Relaxed point defects in CdLi4Ge2Te3S4 (C2)

Each is one defect in a periodic cell, named by the atoms that it adds and removes. Nearby atoms may have rearranged, and its site needn't be the most stable one. Unless it was free, the lattice is the bulk crystal's, which may come from another functional.

One interstitial Te atom (Cd4Ge8Li16S16Te13, charge -2), loosely relaxed in r2SCAN+rVV10:
57
Lattice="1.0772 5.9571 -8.959 1.0772 -5.9571 -8.959 -12.7351 0 -0.1263" pbc="T T T"
Te 0.286 0.241 -16.191
S -3.714 -1.268 -15.958
Li -2.357 0.754 -15.605
Ge -5.592 -0.143 -15.471
S -7.374 -1.235 -14.78
Li -8.898 0.591 -14.257
S -1.362 2.207 -13.994
Te 1.626 -1.435 -13.68
Te -4.903 1.441 -13.53
Li -6.904 -2.629 -12.882
Li -0.539 0.284 -12.903
S -2.239 -1.319 -12.319
S -8.526 1.9 -12.242
Ge -10.315 -3.044 -11.844
Li -1.247 2.852 -11.691
Ge -4.002 -0.171 -11.598
Ge -10.399 2.871 -11.574
S -5.833 -1.389 -11.114
S 0.684 1.43 -11.061
S 0.665 -4.195 -10.943
Li -7.535 0.276 -10.834
Li -1.251 -2.735 -10.641
Te -9.423 -1.449 -9.994
Te -3.02 1.521 -9.843
Te -3.18 -4.432 -9.6
Te -9.696 4.442 -9.631
Cd -11.646 -0.009 -9.077
Cd -5.159 3.242 -9.101
Cd -5.268 -2.704 -9.009
Cd -11.2 -5.197 -8.88
Te -1.096 3.671 -8.659
Te -7.358 -4.504 -8.423
Te -7.381 1.599 -8.403
Te -1.062 -1.587 -8.143
Li -8.894 -2.471 -7.551
Li -2.831 0.274 -7.318
Li -9.405 3.086 -7.29
S -4.779 -1.12 -7.044
S -11.123 1.436 -6.998
S -10.614 -3.775 -6.904
Ge -6.543 0.11 -6.485
Ge -0.225 2.649 -6.471
Ge -0.252 -3.322 -6.244
S -8.244 -1.097 -5.805
S -1.946 1.618 -5.555
Li -3.651 3.317 -5.3
Li -10.161 0.202 -5.191
Li -4.147 -2.257 -5.066
Te -5.824 1.697 -4.554
Te 0.468 -1.488 -4.356
Li -7.907 -2.516 -3.932
Li -1.511 0.352 -3.591
S -9.629 1.678 -3.419
S -3.439 -1.003 -3.223
Ge -5.183 0.113 -2.543
S -6.918 -1.24 -2.132
Li -8.88 0.105 -1.798

One interstitial Te atom (Cd4Ge8Li16S16Te13, charge -1, atomic moments summing to 0.6 μB), loosely relaxed in r2SCAN+rVV10:
57
Lattice="1.0772 5.9571 -8.959 1.0772 -5.9571 -8.959 -12.7351 0 -0.1263" pbc="T T T"
Te 0.169 0.102 -16.231
S -3.728 -1.267 -15.97
Li -2.408 0.769 -15.711
Ge -5.588 -0.131 -15.462
S -7.356 -1.217 -14.742
Li -8.93 0.536 -14.192
S -1.247 2.146 -14.076
Te -11.078 -1.473 -13.783
Te -4.83 1.489 -13.552
Li -6.872 -2.617 -12.864
Li -0.464 0.233 -12.887
S -2.221 -1.294 -12.32
S -8.526 1.907 -12.242
Ge -10.307 -3.061 -11.819
Li -1.239 2.826 -11.715
Ge -3.983 -0.145 -11.641
Ge -10.385 2.889 -11.568
S -5.823 -1.306 -11.13
S 0.653 -4.196 -10.952
S 0.694 1.451 -11.042
Li -7.556 0.305 -10.809
Li -1.263 -2.743 -10.66
Te -9.409 -1.472 -9.978
Te -3.082 1.535 -9.886
Te -3.24 -4.382 -9.653
Te -9.668 4.453 -9.617
Cd -11.615 -0.002 -9.077
Cd -5.196 3.228 -9.095
Cd -5.349 -2.682 -9.039
Cd -11.281 -5.241 -8.898
Te -0.944 3.661 -8.678
Te -7.43 -4.474 -8.368
Te -7.393 1.595 -8.382
Te -1.07 -1.556 -8.177
Li -9.029 -2.47 -7.489
Li -2.87 0.293 -7.354
Li -9.39 3.098 -7.255
S -4.786 -1.135 -7.069
S -11.08 1.397 -6.976
S -10.725 -3.862 -6.857
Ge -6.557 0.078 -6.485
Ge -0.174 2.599 -6.428
Ge -0.225 -3.162 -6.235
S -8.245 -1.13 -5.779
S -1.962 1.625 -5.591
Li -3.655 3.34 -5.302
Li -10.11 0.209 -5.152
Li -4.042 -2.253 -5.127
Te -5.819 1.68 -4.563
Te 0.485 -1.413 -4.325
Li -7.879 -2.532 -3.908
Li -1.544 0.374 -3.61
S -9.607 1.694 -3.39
S -3.422 -1.036 -3.216
Ge -5.19 0.074 -2.569
S -6.931 -1.242 -2.114
Li -8.861 0.133 -1.765

One interstitial Te atom (Cd4Ge8Li16S16Te13, charge -3, atomic moments summing to 0.6 μB), loosely relaxed in r2SCAN+rVV10:
57
Lattice="1.0772 5.9571 -8.959 1.0772 -5.9571 -8.959 -12.7351 0 -0.1263" pbc="T T T"
Te 0.28 0.191 -16.171
S -3.727 -1.273 -15.957
Li -2.355 0.731 -15.592
Ge -5.614 -0.135 -15.491
S -7.391 -1.239 -14.784
Li -8.923 0.562 -14.214
S -1.395 2.184 -13.973
Te 1.624 -1.411 -13.645
Te -4.923 1.444 -13.553
Li -6.923 -2.628 -12.888
Li -0.539 0.277 -12.895
S -2.248 -1.328 -12.339
S -8.504 1.913 -12.226
Ge -10.305 -3.006 -11.814
Li -1.242 2.853 -11.695
Ge -4.008 -0.168 -11.598
Ge -10.388 2.901 -11.593
S -5.841 -1.414 -11.122
S 0.712 1.437 -11.078
S 0.673 -4.183 -10.923
Li -7.535 0.26 -10.832
Li -1.242 -2.72 -10.656
Te -9.394 -1.452 -9.926
Te -3.012 1.529 -9.824
Te -3.152 -4.434 -9.59
Te -9.69 4.441 -9.624
Cd -11.636 0.015 -9.085
Cd -5.135 3.247 -9.108
Cd -5.246 -2.708 -9.013
Cd -11.213 -5.201 -8.861
Te -1.109 3.665 -8.768
Te -7.348 -4.491 -8.456
Te -7.369 1.606 -8.407
Te -1.051 -1.566 -8.19
Li -8.883 -2.498 -7.512
Li -2.818 0.251 -7.333
Li -9.419 3.076 -7.29
S -4.776 -1.125 -7.043
S -11.125 1.423 -7.012
S -10.584 -3.82 -6.877
Ge -6.539 0.113 -6.485
Ge -0.254 2.654 -6.511
Ge -0.26 -3.321 -6.235
S -8.236 -1.09 -5.787
S -1.977 1.584 -5.578
Li -3.648 3.302 -5.314
Li -10.168 0.218 -5.197
Li -4.168 -2.277 -5.063
Te -5.834 1.71 -4.552
Te 0.479 -1.426 -4.328
Li -7.887 -2.518 -3.924
Li -1.511 0.371 -3.586
S -9.634 1.684 -3.414
S -3.45 -0.998 -3.244
Ge -5.176 0.123 -2.536
S -6.921 -1.225 -2.127
Li -8.893 0.109 -1.806

One interstitial Li atom (Cd4Ge8Li17S16Te12, charge +1), loosely relaxed in r2SCAN+rVV10:
57
Lattice="1.0772 5.9571 -8.959 1.0772 -5.9571 -8.959 -12.7351 0 -0.1263" pbc="T T T"
Li -1.782 0.217 -16.164
S -3.782 -1.229 -16.015
Ge -5.586 -0.031 -15.346
S -7.324 -1.178 -14.688
S -0.918 1.792 -14.638
Li -9.088 0.402 -14.208
Te -4.746 1.567 -13.471
Te 1.604 -1.453 -13.433
Li -6.844 -2.58 -12.81
Li -0.454 0.387 -12.765
Li -6.836 3.391 -12.764
S -2.22 -1.21 -12.326
S -8.565 1.789 -12.344
Ge -10.351 -3.065 -11.651
Ge -3.96 -0.087 -11.598
Ge -10.335 2.891 -11.646
S -5.773 -1.27 -11.071
S 0.597 -4.286 -10.999
S 0.609 1.675 -11.002
Li -7.638 0.237 -10.794
Li -1.21 3.229 -10.758
Li -1.176 -2.679 -10.742
Te -9.508 -1.487 -9.798
Te -9.502 4.452 -9.77
Te -3.107 -4.418 -9.738
Te -3.071 1.469 -9.747
Cd -11.65 -5.764 -9.084
Cd -11.653 0.199 -9.083
Li -5.293 -5.895 -9.021
Cd -5.285 -2.69 -9.021
Cd -5.285 2.981 -9.015
Te -7.473 -4.421 -8.303
Te -7.505 1.472 -8.3
Te -1.076 4.451 -8.279
Te -1.068 -1.487 -8.246
Li -9.402 -2.675 -7.304
Li -2.937 0.24 -7.253
Li -9.368 3.232 -7.295
S -11.173 -4.28 -7.046
S -4.801 -1.265 -6.974
S -11.181 1.677 -7.041
Ge -6.618 -0.089 -6.451
Ge -0.226 -3.063 -6.39
Ge -0.237 2.89 -6.396
S -8.358 -1.209 -5.717
S -2.015 1.794 -5.702
Li -10.125 0.386 -5.281
Li -3.745 3.391 -5.278
Li -3.735 -2.582 -5.242
Te -12.182 -1.456 -4.601
Te -5.835 1.556 -4.568
Li -1.492 0.401 -3.841
S -3.258 -1.181 -3.362
S -9.662 1.792 -3.409
Ge -4.989 -0.034 -2.695
S -6.793 -1.233 -2.027
Li -8.793 0.218 -1.885

One interstitial Cd atom (Cd5Ge8Li16S16Te12, charge +2), loosely relaxed in r2SCAN+rVV10:
57
Lattice="1.0772 5.9571 -8.959 1.0772 -5.9571 -8.959 -12.7351 0 -0.1263" pbc="T T T"
Cd -1.889 0.235 -16.295
S -3.855 -1.315 -15.88
Ge -5.649 -0.034 -15.362
S -7.366 -1.217 -14.695
S -1.021 1.811 -14.493
Li -9.158 0.343 -14.311
Te -4.873 1.554 -13.446
Te 1.523 -1.461 -13.324
Li -6.918 -2.579 -12.787
Li -6.95 3.353 -12.733
Li -0.529 0.361 -12.64
S -8.665 1.67 -12.403
S -2.353 -1.138 -12.336
Ge -10.376 2.771 -11.608
Ge -10.374 -3.054 -11.531
Ge -4.104 -0.062 -11.547
Li -1.273 -2.677 -10.971
S -5.883 -1.289 -11.031
S -5.798 4.643 -10.978
S 0.576 -4.36 -10.893
S 0.527 1.658 -10.902
Li -7.715 0.236 -10.744
Li -1.371 3.129 -10.743
Te -3.261 -4.308 -9.785
Te -9.326 4.285 -9.802
Te -9.57 -1.487 -9.675
Te -3.214 1.452 -9.671
Cd -11.419 5.856 -9.116
Cd -5.364 3.102 -8.974
Cd -5.505 -2.687 -8.942
Cd 1.015 0.179 -8.866
Li -0.472 -4.012 -8.799
Te -7.562 -4.473 -8.29
Te -1.003 4.389 -8.263
Te -1.207 -1.457 -8.166
Te -7.51 1.447 -8.234
Li -9.452 -2.78 -7.22
Li -3.132 0.274 -7.169
Li -9.382 3.153 -7.242
S -11.388 -4.283 -7.109
S -11.255 1.66 -6.953
S -4.895 -1.325 -6.893
Ge -6.704 -0.137 -6.376
Ge -0.293 2.859 -6.256
Ge -0.329 -2.98 -6.244
S -8.47 -1.238 -5.676
S -2.101 1.796 -5.614
Li -10.16 0.388 -5.214
Li -3.898 3.337 -5.165
Li -3.91 -2.587 -5.101
Te -5.934 1.506 -4.484
Te 0.501 -1.455 -4.346
Li -1.596 0.375 -3.767
S -3.32 -1.186 -3.253
S -9.733 1.78 -3.325
Ge -5.116 -0.113 -2.61
Li -8.676 0.265 -1.823

One interstitial Cd atom (Cd5Ge8Li16S16Te12, charge +1, atomic moments summing to 0.6 μB), loosely relaxed in r2SCAN+rVV10:
57
Lattice="1.0772 5.9571 -8.959 1.0772 -5.9571 -8.959 -12.7351 0 -0.1263" pbc="T T T"
Cd -1.886 0.215 -16.296
S -3.868 -1.342 -15.901
Ge -5.646 -0.046 -15.367
S -7.367 -1.224 -14.691
S -1.108 1.776 -14.501
Li -9.176 0.335 -14.357
Te -4.897 1.548 -13.441
Te 1.513 -1.466 -13.33
Li -6.9 -2.556 -12.772
Li -6.97 3.352 -12.751
Li -0.576 0.366 -12.667
S -8.682 1.678 -12.453
S -2.375 -1.175 -12.332
Ge -10.379 2.813 -11.64
Ge -10.375 -3.045 -11.53
Ge -4.103 -0.065 -11.543
S -5.892 -1.27 -11.001
S 0.582 -4.334 -10.871
Li -1.235 -2.61 -10.883
S 0.546 1.646 -10.933
Li -7.738 0.26 -10.774
Li -1.324 3.141 -10.777
Te -3.231 -4.326 -9.795
Te -9.293 4.206 -9.755
Te -9.569 -1.471 -9.676
Te -3.217 1.501 -9.701
Cd -11.334 5.843 -9.107
Cd -5.399 3.109 -9.015
Cd -5.442 -2.697 -8.937
Cd 0.971 0.172 -8.875
Li -0.367 -4 -8.731
Te -7.536 -4.458 -8.29
Te -0.982 4.37 -8.281
Te -1.219 -1.474 -8.246
Te -7.521 1.441 -8.234
S -11.345 -4.388 -7.167
Li -9.49 -2.821 -7.234
Li -3.065 0.256 -7.232
Li -9.396 3.127 -7.206
S -4.868 -1.303 -6.895
S -11.266 1.637 -6.94
Ge -6.7 -0.143 -6.389
Ge -0.301 2.85 -6.262
Ge -0.303 -2.977 -6.172
S -8.47 -1.25 -5.701
S -2.109 1.78 -5.626
Li -10.159 0.378 -5.167
Li -3.906 3.313 -5.172
Li -3.92 -2.6 -5.111
Te -5.951 1.504 -4.491
Te -12.22 -1.271 -4.287
Li -1.637 0.42 -3.713
S -3.349 -1.183 -3.266
S -9.705 1.815 -3.309
Ge -5.135 -0.105 -2.61
S -6.917 -1.289 -2.043
Li -8.744 0.251 -1.792

One interstitial Ge atom (Cd4Ge9Li16S16Te12, charge +4), relaxed in r2SCAN+rVV10:
57
Lattice="1.0772 5.9571 -8.959 1.0772 -5.9571 -8.959 -12.7351 0 -0.1263" pbc="T T T"
Ge -5.418 -0.24 -15.497
S -7.339 -1.044 -14.876
S -0.69 1.813 -14.862
Li -2.224 -0.167 -14.786
Li -9.076 0.476 -14.249
Te -4.591 1.582 -13.778
Te -11.076 -1.401 -13.51
Li -6.793 3.176 -12.996
Li -7.04 -2.453 -12.94
Li -0.285 0.434 -12.707
S -2.165 -1.117 -12.471
S -8.618 1.798 -12.367
Ge -3.919 0.054 -11.764
Ge -10.334 -3.063 -11.613
Ge -10.321 2.951 -11.635
S -5.776 -1.116 -11.336
S -5.825 4.329 -11.123
S 0.582 -4.255 -10.966
S 0.583 1.806 -10.982
Li -0.973 -2.438 -10.823
Li -7.651 0.328 -10.819
Li -1.27 3.283 -10.682
Te -9.454 -1.452 -9.796
Te -3.069 1.427 -9.78
Te -9.413 4.443 -9.737
Te -4.129 -4.573 -9.392
Cd -11.481 -5.758 -9.135
Cd -5.506 -1.894 -9.055
Cd -11.584 0.278 -9.14
Cd -5.305 2.93 -9.031
Te -6.856 -4.702 -8.714
Te -1.039 -1.388 -8.251
Ge -1.63 -4.724 -8.188
Te -7.526 1.437 -8.248
Te -1.069 4.546 -8.205
Li -9.167 -2.663 -7.398
Li -3.009 0.283 -7.255
Li -9.374 3.212 -7.283
S -11.006 -4.19 -7.114
S -11.257 1.763 -7.08
S -4.807 4.366 -6.96
S -4.866 -1.202 -6.816
Ge 0.09 -2.814 -6.423
Ge -6.714 -0.027 -6.31
Ge -0.265 2.918 -6.255
S -8.451 -1.205 -5.682
S -2.056 1.803 -5.707
Li -10.172 0.47 -5.339
Li -3.543 -2.456 -5.198
Li -3.908 3.12 -5.059
Te 0.528 -1.307 -4.387
Te -6.011 1.535 -4.339
Li -1.586 0.512 -3.788
S -9.679 1.806 -3.419
S -3.298 -1.065 -3.183
Ge -5.254 -0.279 -2.647
Li -8.758 -0.073 -2.309

One interstitial Ge atom (Cd4Ge9Li16S16Te12, charge +2), loosely relaxed in r2SCAN+rVV10:
57
Lattice="1.0772 5.9571 -8.959 1.0772 -5.9571 -8.959 -12.7351 0 -0.1263" pbc="T T T"
S -3.652 -1.104 -15.979
Ge -5.64 -0.045 -15.411
S -7.354 -1.22 -14.793
Li -1.318 -0.716 -14.841
S -0.984 1.707 -14.691
Li -9.096 0.378 -14.253
Te 1.591 -1.457 -13.47
Te -4.829 1.619 -13.522
Li -6.925 -2.583 -12.885
Li -0.425 0.48 -12.577
S -2.225 -1.159 -12.468
S -8.608 1.779 -12.397
Ge -10.364 -3.079 -11.675
Ge -3.965 -0.007 -11.681
Ge -10.348 2.896 -11.666
S -5.8 -1.192 -11.236
S 0.567 -4.279 -11.049
Li -1.122 -2.602 -10.853
S 0.594 1.739 -10.906
Li -7.676 0.296 -10.786
Li -1.23 3.295 -10.716
Te -3.102 -4.384 -9.874
Te -9.508 -1.513 -9.819
Te -3.057 1.46 -9.784
Te -9.515 4.484 -9.832
Cd -5.322 -2.57 -9.222
Cd -11.644 0.145 -9.077
Cd -5.19 3.136 -9.06
Cd 1.046 -5.797 -9.04
Te -7.376 -4.435 -8.399
Te -1.143 -1.498 -8.296
Te -7.398 1.56 -8.332
Te -1.16 4.522 -8.25
Li -9.363 -2.8 -7.386
Li -9.41 3.181 -7.403
Ge -4.087 -4.615 -7.285
Li -2.997 0.259 -7.266
S -11.21 -4.339 -7.105
S -4.832 -1.288 -7.038
S -11.218 1.639 -7.048
Ge -0.233 -3.096 -6.501
Ge -6.669 -0.115 -6.517
Ge -0.256 2.881 -6.456
S -8.432 -1.231 -5.848
S -2.08 1.851 -5.74
Li -10.186 0.335 -5.287
Li -3.769 -2.496 -5.202
Li -3.987 3.19 -5.176
Te 0.441 -1.524 -4.527
Te -5.973 1.469 -4.55
Li -8.027 -2.506 -3.877
Li -1.562 0.436 -3.884
S -9.692 1.768 -3.436
S -3.286 -1.166 -3.34
Ge -5.094 -0.123 -2.673
S -6.856 -1.321 -2.08
Li -8.714 0.235 -1.88

One interstitial Ge atom (Cd4Ge9Li16S16Te12, charge +3, atomic moments summing to 0.6 μB), loosely relaxed in r2SCAN+rVV10:
57
Lattice="1.0772 5.9571 -8.959 1.0772 -5.9571 -8.959 -12.7351 0 -0.1263" pbc="T T T"
Ge -5.527 -0.206 -15.496
Li -2.249 -0.13 -14.889
S -0.737 1.877 -14.9
S -7.38 -1.101 -14.779
Li -9.089 0.455 -14.234
Te -4.651 1.561 -13.74
Te -11.107 -1.416 -13.52
Li -6.809 3.227 -12.972
Li -6.971 -2.479 -12.877
Li -0.314 0.477 -12.78
S -2.175 -1.085 -12.513
S -8.596 1.776 -12.353
Ge -3.936 0.042 -11.732
Ge -10.332 -3.042 -11.615
Ge -10.3 2.931 -11.624
S -5.75 -1.16 -11.246
S -5.803 4.391 -11.135
S 0.594 -4.259 -10.967
S 0.586 1.791 -11.014
Li -1.002 -2.448 -10.896
Li -7.617 0.304 -10.785
Li -1.241 3.303 -10.681
Te -9.461 -1.454 -9.792
Te -3.073 1.476 -9.798
Te -9.415 4.442 -9.754
Te -3.961 -4.701 -9.321
Cd -11.479 -5.775 -9.106
Cd -11.578 0.293 -9.149
Cd -5.464 -2.249 -9.044
Cd -5.316 2.987 -9.049
Te -7.221 -4.627 -8.582
Ge -1.505 -4.574 -8.285
Te -1.038 -1.395 -8.271
Te -7.521 1.465 -8.251
Te -1.095 4.555 -8.203
Li -9.092 -2.757 -7.421
Li -3.016 0.303 -7.298
Li -9.377 3.227 -7.279
S -11.02 -4.182 -7.084
S -11.247 1.747 -7.068
S -4.838 -1.208 -6.885
S -4.909 4.382 -6.932
Ge 0.079 -2.802 -6.392
Ge -6.681 -0.051 -6.361
Ge -0.268 2.931 -6.301
S -8.428 -1.216 -5.732
S -2.05 1.801 -5.718
Li -10.127 0.46 -5.331
Li -3.623 -2.454 -5.208
Li -3.913 3.142 -5.097
Te -12.167 -1.312 -4.496
Te -5.979 1.512 -4.366
Li -1.56 0.499 -3.803
S -9.678 1.811 -3.408
S -3.267 -1.079 -3.22
Ge -5.186 -0.23 -2.616
Li -8.7 0.034 -2.159

One interstitial Ge atom (Cd4Ge9Li16S16Te12, charge +1, atomic moments summing to 0.6 μB), loosely relaxed in r2SCAN+rVV10:
57
Lattice="1.0772 5.9571 -8.959 1.0772 -5.9571 -8.959 -12.7351 0 -0.1263" pbc="T T T"
S -3.725 -1.223 -15.987
Ge -5.64 -0.086 -15.442
Li -1.395 -0.74 -14.878
S -7.367 -1.225 -14.765
S -0.998 1.65 -14.763
Li -9.097 0.401 -14.277
Te 1.574 -1.436 -13.478
Te -4.848 1.586 -13.538
Li -6.918 -2.559 -12.846
Li -0.465 0.493 -12.621
S -2.238 -1.176 -12.482
S -8.608 1.789 -12.405
Ge -10.373 -3.06 -11.677
Ge -3.98 -0.032 -11.683
Ge -10.349 2.932 -11.693
S -5.786 -1.227 -11.166
S 0.557 -4.253 -11.035
S 0.597 1.747 -10.95
Li -1.18 -2.619 -10.836
Li -7.65 0.297 -10.813
Li -1.232 3.284 -10.712
Te -3.097 -4.436 -9.846
Te -9.5 -1.479 -9.838
Te -3.088 1.47 -9.798
Te -9.505 4.477 -9.822
Cd -5.303 -2.651 -9.145
Cd -11.651 0.172 -9.092
Cd -5.255 3.111 -9.067
Cd 1.076 -5.768 -9.027
Te -7.409 -4.462 -8.409
Te -1.125 -1.473 -8.336
Te -7.461 1.535 -8.339
Te -1.135 4.527 -8.254
Li -9.329 -2.765 -7.402
Li -9.408 3.202 -7.382
Li -2.983 0.24 -7.293
Ge -4.012 -4.605 -7.167
S -11.132 -4.309 -7.133
S -4.845 -1.276 -7.008
S -11.215 1.66 -7.047
Ge -0.178 -3.053 -6.478
Ge -6.67 -0.085 -6.498
Ge -0.262 2.892 -6.454
S -8.437 -1.209 -5.835
S -2.083 1.847 -5.748
Li -10.157 0.38 -5.275
Li -3.762 -2.523 -5.202
Li -4.019 3.167 -5.191
Te 0.52 -1.399 -4.482
Te -5.984 1.483 -4.513
Li -8.017 -2.515 -3.895
Li -1.548 0.442 -3.873
S -3.264 -1.183 -3.36
S -9.685 1.79 -3.414
Ge -5.072 -0.14 -2.673
S -6.851 -1.345 -2.111
Li -8.7 0.22 -1.891

S in place of one Li atom (Cd4Ge8Li15S17Te12, charge +1), loosely relaxed in r2SCAN+rVV10:
56
Lattice="1.0772 5.9571 -8.959 1.0772 -5.9571 -8.959 -12.7351 0 -0.1263" pbc="T T T"
Li -1.894 0.145 -16.237
S -3.82 -1.295 -15.836
Ge -5.399 0.17 -15.368
S -0.994 1.744 -14.706
S -7.349 -0.771 -14.408
S -8.44 0.937 -14.05
Te -11.02 -1.525 -13.768
Te -4.624 1.66 -13.41
Li -0.372 0.276 -12.934
Li -6.849 -2.622 -12.641
S -2.172 -1.19 -12.255
S -8.266 1.798 -12.068
Ge -10.359 -3.084 -11.779
Ge -10.359 2.817 -11.669
Ge -3.917 -0.067 -11.541
S 0.574 -4.299 -11.176
S 0.654 1.526 -11.095
S -5.732 -1.26 -11.024
Li -1.201 3.121 -10.835
Li -1.239 -2.769 -10.721
Li -7.543 0.15 -10.414
Te -9.547 -1.577 -9.84
Te -9.503 4.408 -9.831
Te -3.111 -4.474 -9.684
Te -3.141 1.547 -9.714
Cd -5.257 -2.786 -9.006
Cd 1.054 0.072 -8.995
Cd -5.328 3.189 -8.984
Te -1.13 4.375 -8.351
Te -7.467 -4.442 -8.346
Te -1.182 -1.461 -8.269
Te -7.566 1.681 -8.114
S -11.321 -4.331 -7.373
Li -9.418 -2.826 -7.298
Li -3.051 0.274 -7.29
S -11.268 1.587 -7.114
Li -9.7 3.4 -7.107
S -4.872 -1.242 -6.996
Ge -0.317 -3.174 -6.559
Ge -0.329 2.806 -6.462
Ge -6.657 -0.047 -6.413
S -8.412 -1.214 -5.785
S -2.107 1.761 -5.718
Li -3.684 -2.486 -5.278
Li -10.146 0.371 -5.343
Li -3.788 3.365 -5.134
Te -12.101 -1.641 -4.726
Te -5.848 1.533 -4.483
Li -7.744 -2.461 -3.893
Li -1.487 0.308 -3.947
S -9.658 1.735 -3.459
S -3.26 -1.195 -3.32
Ge -5.007 -0.072 -2.589
S -6.817 -1.259 -2.05
Li -8.694 0.227 -1.867
Cd -0.131 0.093 -0.243

S in place of one Li atom (Cd4Ge8Li15S17Te12, charge +3), relaxed in r2SCAN+rVV10:
56
Lattice="1.0772 5.9571 -8.959 1.0772 -5.9571 -8.959 -12.7351 0 -0.1263" pbc="T T T"
Li -1.941 0.279 -16.13
S -3.816 -1.228 -15.988
Ge -5.547 -0.063 -15.292
S -7.362 -1.123 -14.745
S -0.773 1.756 -14.646
Li -9.116 0.361 -14.239
Te -4.715 1.633 -13.515
Te 1.567 -1.396 -13.351
Li -6.846 -2.555 -12.881
Li -6.866 3.318 -12.856
Li -0.49 0.415 -12.668
S -2.232 -1.173 -12.312
S -8.594 1.638 -12.337
Ge -10.41 -3.154 -11.701
Ge -3.968 -0.035 -11.621
Ge -10.308 2.817 -11.647
S -5.789 -1.243 -11.142
S 0.523 -4.303 -11.028
S 0.614 1.675 -10.942
Li -1.401 -2.813 -10.784
Li -7.376 0.429 -10.704
Li -1.264 3.21 -10.675
Te -9.444 4.398 -9.812
Te -3.152 1.5 -9.725
Te -3.316 -4.5 -9.637
Te -9.608 -1.583 -9.635
Cd -5.163 -2.463 -9.052
Cd -5.327 3.166 -9.043
Cd 0.945 0.358 -8.811
Te -7.299 -4.437 -8.435
Te -1.096 -1.467 -8.329
Te -7.453 1.515 -8.25
Te -1.158 4.477 -8.178
S -9.507 -3.166 -7.629
S -11.192 -4.414 -7.326
Li -2.948 0.308 -7.252
Li -9.344 3.237 -7.306
S -4.73 -1.245 -6.921
S -11.187 1.753 -6.95
Ge -0.257 -2.921 -6.415
Ge -6.527 -0.03 -6.408
Ge -0.278 2.918 -6.321
S -8.273 -1.178 -5.784
S -2.049 1.82 -5.664
Li -10.01 0.419 -5.32
Li -3.624 -2.556 -5.186
Li -3.789 3.426 -5.247
Te -12.047 -1.461 -4.62
Te -5.812 1.591 -4.495
Li -1.527 0.342 -3.889
S -9.66 1.812 -3.385
S -3.275 -1.175 -3.253
Ge -5.089 -0.097 -2.637
S -6.874 -1.321 -2.122
Li -8.756 0.137 -2.008
Cd -0.102 -0.119 -0.322

S in place of one Li atom (Cd4Ge8Li15S17Te12, charge -1), loosely relaxed in r2SCAN+rVV10:
56
Lattice="1.0772 5.9571 -8.959 1.0772 -5.9571 -8.959 -12.7351 0 -0.1263" pbc="T T T"
Li -1.557 0.384 -16.375
S -3.341 -1.118 -16.138
Ge -5.113 0.1 -15.569
S -6.345 -1.646 -15.052
S -0.961 1.866 -14.647
S -8.299 -1.184 -14.497
Te -4.748 1.649 -13.504
Te 1.516 -1.433 -13.374
Li -7.155 -2.428 -12.813
Li -0.494 0.465 -12.774
Li -6.931 3.403 -12.822
S -8.655 1.808 -12.4
S -2.263 -1.126 -12.342
Ge -10.43 -3.065 -11.608
Ge -4.015 -0.012 -11.619
Ge -10.337 2.929 -11.635
S -5.834 -1.206 -11.131
S 0.589 1.707 -10.989
S 0.527 -4.277 -10.91
Li -7.771 0.239 -10.862
Li -1.26 -2.66 -10.789
Li -1.26 3.212 -10.751
Te -3.165 -4.35 -9.814
Te -9.572 -1.523 -9.718
Te -3.161 1.517 -9.732
Te -9.521 4.485 -9.738
Cd -5.305 -2.656 -9.085
Cd 1.03 0.211 -8.962
Cd -5.298 3.218 -8.998
Cd -11.593 -5.685 -8.949
Te -7.468 1.481 -8.393
Te -7.404 -4.396 -8.329
Te -1.114 -1.471 -8.268
Te -0.978 4.422 -8.295
Li -2.968 0.271 -7.262
Li -9.501 3.186 -7.307
Li -9.381 -2.842 -7.201
S -4.832 -1.231 -6.991
S -11.273 1.614 -6.986
S -11.237 -4.314 -6.85
Ge -6.648 -0.032 -6.479
Ge -0.235 -3.013 -6.379
Ge -0.283 2.901 -6.329
S -8.406 -1.161 -5.777
S -2.09 1.812 -5.67
Li -3.831 3.441 -5.273
Li -3.757 -2.503 -5.224
Li -10.16 0.394 -5.217
Te -5.927 1.563 -4.514
Te 0.488 -1.392 -4.439
Li -1.571 0.444 -3.774
S -3.298 -1.16 -3.31
S -9.741 1.747 -3.296
Ge -5.082 -0.05 -2.651
S -6.864 -1.285 -2.105
Li -8.717 0.225 -1.77

S in place of one Li atom (Cd4Ge8Li15S17Te12, charge -3), relaxed in r2SCAN+rVV10:
56
Lattice="1.0772 5.9571 -8.959 1.0772 -5.9571 -8.959 -12.7351 0 -0.1263" pbc="T T T"
Li -1.828 0.22 -16.277
S -3.631 -1.273 -15.837
Ge -5.498 -0.097 -15.452
Li -8.307 1.81 -14.929
S -7.311 -1.093 -14.741
S -1.046 1.743 -14.632
Te -10.976 -1.314 -13.746
Te -4.788 1.55 -13.466
Li -6.77 -2.627 -12.948
Li -0.392 0.341 -12.798
S -8.817 1.465 -12.457
S -2.174 -1.185 -12.239
Li -6.896 2.881 -12.065
Ge -10.372 -2.97 -11.804
Ge -10.39 2.764 -11.653
Ge -3.994 -0.109 -11.583
S 0.523 -4.18 -11.172
S -5.781 -1.347 -11.086
S 0.565 1.562 -10.906
Li -1.252 3.155 -10.851
Li -7.756 0.082 -10.773
Li -1.275 -2.69 -10.64
Te -9.594 4.52 -9.891
Te -3.104 -4.451 -9.723
Te -9.507 -1.741 -9.717
Te -3.095 1.467 -9.734
Cd 0.951 -5.719 -9.196
Cd -5.305 -2.827 -9.012
Cd -11.511 0.079 -8.992
Cd -5.188 3.23 -8.927
Te -7.387 1.64 -8.619
Te -7.473 -4.535 -8.364
Te -1.114 4.4 -8.385
Te -1.052 -1.456 -8.197
Li -9.202 3.253 -7.415
Li -3.064 0.216 -7.242
S -11.467 -4.59 -7.07
S -11.106 1.718 -7.072
S -4.752 -1.419 -7.032
S -9.297 -1.751 -6.452
Ge -6.857 -0.341 -6.524
Ge -0.18 2.934 -6.457
Ge -0.312 -3.169 -6.41
S -1.963 1.817 -5.778
Li -10.237 0.181 -5.296
Li -3.811 -2.577 -5.231
Li -3.703 3.347 -5.119
Te -5.74 1.591 -4.657
S -8.397 -1.331 -4.61
Te 0.383 -1.581 -4.428
Li -1.564 0.417 -3.907
S -9.719 1.817 -3.54
S -3.267 -1.155 -3.371
Ge -5.028 0.033 -2.726
Li -8.76 0.074 -2.218
S -6.713 -1.215 -1.978
